Relaxed structures from a DFT study of an adlayer of atomic Si on Si/Ti-terminated C54-TiSi2(131) (axes a < b < c)

They can include metastable forms and reference structures, such as a clean host or a free molecule. Learned potentials proposed many of the starting structures, and made any amorphous part.

A slab (Si68Ti24), relaxed in rev-vdW-DF2 with the first 36 atoms held:
92
Lattice="11.2998 0 0 -0.3276 9.7828 0 0 0 25" pbc="T T F"
Ti 2.534 0.134 6.02
Si -0.004 1.211 6
Si 8.731 2.317 6.04
Ti 6.192 3.394 6.02
Si 3.653 4.472 6
Si 1.088 5.578 6.04
Ti 9.849 6.655 6.02
Si 7.311 7.733 6
Si 4.746 8.839 6.04
Si 6.667 0.95 6.575
Si 4.103 2.057 6.615
Ti 1.564 3.134 6.596
Si 10.325 4.211 6.575
Si 7.76 5.317 6.615
Ti 5.221 6.395 6.596
Si 2.682 7.472 6.575
Si 0.117 8.578 6.615
Ti 8.879 9.656 6.596
Si 4.083 0.167 8.302
Si 1.518 1.274 8.342
Ti 10.279 2.351 8.322
Si 7.74 3.428 8.302
Si 5.175 4.535 8.342
Ti 2.636 5.612 8.322
Si 0.098 6.689 8.302
Si 8.832 7.796 8.342
Ti 6.294 8.873 8.322
Si 8.189 1.013 8.918
Ti 5.651 2.09 8.898
Si 3.112 3.168 8.878
Si 0.547 4.274 8.918
Ti 9.308 5.351 8.898
Si 6.769 6.428 8.878
Si 4.204 7.535 8.918
Ti 1.666 8.612 8.898
Si 10.427 9.69 8.878
Si 5.593 0.198 10.612
Ti 3.059 1.326 10.645
Si 0.513 2.416 10.616
Si 9.264 3.451 10.623
Ti 6.692 4.574 10.64
Si 4.158 5.678 10.597
Si 1.591 6.757 10.642
Ti 10.365 7.845 10.646
Si 7.822 8.936 10.604
Si 7.159 2.099 11.143
Si 0.956 0.012 11.185
Ti 9.736 1.026 11.234
Si 4.588 3.278 11.242
Si 10.818 5.369 11.176
Si 8.257 6.542 11.178
Si 3.178 8.649 11.162
Ti 2.079 4.335 11.27
Ti 5.746 7.569 11.277
Si 8.245 4.622 12.639
Si 0.617 7.874 12.75
Si 4.691 1.331 12.774
Si 1.935 2.507 12.945
Ti 7.144 0.252 12.996
Si 5.578 5.707 12.965
Ti 3.11 6.851 12.973
Si 9.313 8.968 13.034
Ti 10.774 3.549 13.083
Si 8.639 2.18 13.326
Si 7.351 7.53 13.338
Ti 2.523 0.111 13.436
Si 0.02 1.024 13.401
Si 3.633 4.333 13.425
Si 0.986 5.568 13.41
Ti 6.217 3.303 13.494
Si 4.662 8.735 13.462
Ti 9.759 6.457 13.665
Si 8.693 4.284 14.929
Si 3.805 1.726 15.039
Si 1.327 8.193 15.077
Si 8.684 0.338 15.224
Si 6.15 1.483 15.294
Si 1.134 3.206 15.384
Si 5.814 5.172 15.428
Si 4.284 7.019 15.367
Si 10.104 2.241 15.459
Si 2.125 6.053 15.549
Si 10.224 8.577 15.458
Si -0.143 5.161 15.619
Si 7.654 6.71 15.584
Si 6.282 8.92 15.57
Si 0.878 0.753 15.785
Si 3.474 3.946 15.825
Si 2.742 9.671 16.31
Si 7.031 3.372 16.388
Si 9.684 6.712 16.74
Si 4.616 8.384 17.282

A slab (Si68Ti24), relaxed in rev-vdW-DF2 with the first 36 atoms held:
92
Lattice="11.2998 0 0 -0.3276 9.7828 0 0 0 25" pbc="T T F"
Ti 2.534 0.134 6.02
Si -0.004 1.211 6
Si 8.731 2.317 6.04
Ti 6.192 3.394 6.02
Si 3.653 4.472 6
Si 1.088 5.578 6.04
Ti 9.849 6.655 6.02
Si 7.311 7.733 6
Si 4.746 8.839 6.04
Si 6.667 0.95 6.575
Si 4.103 2.057 6.615
Ti 1.564 3.134 6.596
Si 10.325 4.211 6.575
Si 7.76 5.317 6.615
Ti 5.221 6.395 6.596
Si 2.682 7.472 6.575
Si 0.117 8.578 6.615
Ti 8.879 9.656 6.596
Si 4.083 0.167 8.302
Si 1.518 1.274 8.342
Ti 10.279 2.351 8.322
Si 7.74 3.428 8.302
Si 5.175 4.535 8.342
Ti 2.636 5.612 8.322
Si 0.098 6.689 8.302
Si 8.832 7.796 8.342
Ti 6.294 8.873 8.322
Si 8.189 1.013 8.918
Ti 5.651 2.09 8.898
Si 3.112 3.168 8.878
Si 0.547 4.274 8.918
Ti 9.308 5.351 8.898
Si 6.769 6.428 8.878
Si 4.204 7.535 8.918
Ti 1.666 8.612 8.898
Si 10.427 9.69 8.878
Ti 3.059 1.294 10.632
Si 0.499 2.394 10.569
Si 9.202 3.442 10.64
Ti 6.712 4.589 10.637
Si 4.198 5.689 10.62
Ti 10.374 7.848 10.649
Si 7.807 8.972 10.637
Si 5.579 0.225 10.653
Si 1.612 6.768 10.659
Si 10.779 5.319 11.015
Si 4.639 3.204 11.13
Si 7.165 2.1 11.178
Si 8.236 6.596 11.164
Si 3.185 8.612 11.215
Si 0.648 9.756 11.152
Ti 9.749 1.045 11.279
Ti 2.094 4.302 11.283
Ti 5.743 7.609 11.326
Si 8.251 4.712 12.627
Si 4.644 1.343 12.804
Si 1.875 2.263 12.774
Si 9.28 8.952 12.921
Ti 10.843 3.585 13.023
Si 0.719 5.864 12.965
Ti 3.079 6.758 13.042
Si 0.44 8.161 13.024
Ti 7.115 0.307 13.107
Si 3.959 4.295 13.124
Si 5.681 5.864 13.143
Si 8.704 2.205 13.329
Ti 2.547 0.046 13.534
Ti 6.228 3.343 13.482
Si 4.575 8.762 13.49
Si 11.234 1.012 13.615
Si 7.361 7.626 13.552
Ti 9.725 6.505 13.738
Si 1.955 4.308 14.2
Si 8.841 4.106 14.798
Si 5.84 1.59 15.235
Si 2.536 1.904 15.344
Si 1.567 8.066 15.328
Si 8.341 1.078 15.446
Si 4.371 6.82 15.364
Si 4.315 3.459 15.476
Si 6.078 5.184 15.518
Si -0.151 4.972 15.578
Si 0.346 2.694 15.656
Si 10.582 8.149 15.693
Si 7.923 6.637 15.784
Si 7.023 8.799 15.796
Si 4.729 9.181 15.926
Si 10.532 0.649 15.966
Si 2.261 5.924 15.967
Si 7.317 3.184 16.363
Si 2.533 9.728 16.633
Si 9.871 6.371 17.016

A slab (Si68Ti24), relaxed in rev-vdW-DF2 with the first 36 atoms held:
92
Lattice="11.2998 0 0 -0.3276 9.7828 0 0 0 25" pbc="T T F"
Ti 2.534 0.134 6.02
Si -0.004 1.211 6
Si 8.731 2.317 6.04
Ti 6.192 3.394 6.02
Si 3.653 4.472 6
Si 1.088 5.578 6.04
Ti 9.849 6.655 6.02
Si 7.311 7.733 6
Si 4.746 8.839 6.04
Si 6.667 0.95 6.575
Si 4.103 2.057 6.615
Ti 1.564 3.134 6.596
Si 10.325 4.211 6.575
Si 7.76 5.317 6.615
Ti 5.221 6.395 6.596
Si 2.682 7.472 6.575
Si 0.117 8.578 6.615
Ti 8.879 9.656 6.596
Si 4.083 0.167 8.302
Si 1.518 1.274 8.342
Ti 10.279 2.351 8.322
Si 7.74 3.428 8.302
Si 5.175 4.535 8.342
Ti 2.636 5.612 8.322
Si 0.098 6.689 8.302
Si 8.832 7.796 8.342
Ti 6.294 8.873 8.322
Si 8.189 1.013 8.918
Ti 5.651 2.09 8.898
Si 3.112 3.168 8.878
Si 0.547 4.274 8.918
Ti 9.308 5.351 8.898
Si 6.769 6.428 8.878
Si 4.204 7.535 8.918
Ti 1.666 8.612 8.898
Si 10.427 9.69 8.878
Si 5.612 0.185 10.602
Ti 3.08 1.308 10.623
Si 0.512 2.403 10.615
Si 9.255 3.46 10.644
Ti 6.695 4.57 10.616
Si 4.167 5.641 10.577
Si 1.574 6.756 10.649
Si 7.835 8.934 10.597
Ti 10.374 7.889 10.712
Si 7.19 2.116 11.135
Si 4.609 3.26 11.227
Si 10.793 5.4 11.154
Si 8.26 6.544 11.177
Si 3.193 8.626 11.161
Si 0.671 9.778 11.24
Ti 9.742 1.028 11.333
Ti 2.079 4.327 11.286
Ti 5.741 7.544 11.267
Si 8.222 4.62 12.635
Si 4.742 1.246 12.675
Si 1.949 2.415 12.842
Ti 7.13 0.235 12.887
Ti 3.125 6.743 12.887
Si 0.674 7.886 12.905
Ti 10.741 3.535 12.969
Si 5.556 5.65 12.968
Si 9.287 9 13.129
Si 0.947 5.512 13.33
Si 7.324 7.529 13.311
Si 8.643 2.192 13.385
Si 4.644 8.724 13.424
Si 0.079 1.063 13.548
Ti 6.156 3.213 13.522
Si 3.596 4.228 13.525
Ti 9.724 6.504 13.617
Ti 2.624 0.128 13.816
Si 4.163 2.035 14.841
Si 8.611 4.175 14.906
Si 4.181 6.902 15.217
Si 11.017 4.904 15.401
Si 5.953 5.11 15.397
Si 1.878 6.2 15.431
Si 0.867 8.329 15.368
Si 6.423 8.982 15.353
Si 7.679 1.382 15.451
Si 11.151 2.532 15.544
Si 7.563 6.804 15.639
Si 9.914 8.764 15.576
Si 4.129 9.163 15.928
Si 3.46 4.559 15.968
Si 2.077 1.844 16.063
Si 5.951 2.875 16.3
Si 9.654 6.617 16.613
Si 9.661 1.037 16.794
Si 2.055 9.51 16.961
Si 3.767 2.852 17.54
